Relaxed point defects in BeCdSi2P4 (I-4)

Each is one defect in a periodic cell, named by the atoms that it adds and removes. Nearby atoms may have rearranged, and its site needn't be the most stable one. Unless it was free, the lattice is the bulk crystal's, which may come from another functional.

One Cd vacancy (Be8Cd7P32Si16, net moment 1.9 μB), relaxed in r2SCAN:
63
Lattice="-10.7515 0 0 0 -10.7515 0 16.1272 16.1272 10.466" pbc="T T T"
Si -8.099 -8.053 0.054
Si -2.653 -8.074 0.054
Be -0.004 -5.427 0.054
Be 0.004 0.051 0.054
P -3.946 -6.588 1.188
P -6.833 -4.19 1.198
P -1.432 -4.157 1.19
P -3.919 -1.186 1.198
P 1.432 -1.218 1.19
P -6.805 1.212 1.188
P 1.345 -6.688 1.342
P -1.345 1.312 1.342
Si -2.659 -5.406 2.596
Si 2.658 -5.404 2.636
Cd -5.376 -2.688 2.615
Cd 0 -2.688 2.617
Si -2.658 0.028 2.636
Si 2.659 0.03 2.596
Cd -5.376 2.688 2.614
P 1.373 1.344 3.886
P -1.373 4.032 3.886
P -3.874 -4.144 4.032
P 1.475 -4.116 4.043
P -1.475 -1.259 4.043
P 3.874 -1.231 4.032
P -3.906 1.256 4.041
P 3.906 4.119 4.041
Si 0.011 0.036 5.176
Si 5.366 0.008 5.236
Be -2.634 2.685 5.175
Be 2.634 2.691 5.175
Si -0.011 5.34 5.176
Si 5.385 5.368 5.236
Be 2.681 8.07 5.237
Be 8.07 8.058 5.237
P 4.092 1.482 6.418
P 9.5 1.474 6.415
P 1.251 3.902 6.415
P 6.66 3.893 6.418
P 9.503 6.826 6.419
P 4.13 6.852 6.426
P 1.249 9.301 6.419
P 6.622 9.275 6.426
Si 5.376 2.688 7.847
Si 10.751 2.688 7.837
Cd 2.682 5.375 7.835
Si 10.751 8.064 7.848
Cd 8.069 10.752 7.835
Cd 8.063 5.381 7.862
Si 5.376 8.064 7.859
Cd 2.689 10.746 7.862
P 9.54 3.934 9.271
P 4.17 3.971 9.277
P 6.59 6.812 9.281
P 11.989 6.815 9.278
P 4.162 9.315 9.281
P 9.514 9.313 9.278
P 6.581 12.156 9.277
P 11.963 12.193 9.271
Be 10.757 5.383 10.46
Be 10.746 10.744 10.46
Si 8.056 13.429 10.461
Si 13.447 13.449 10.461
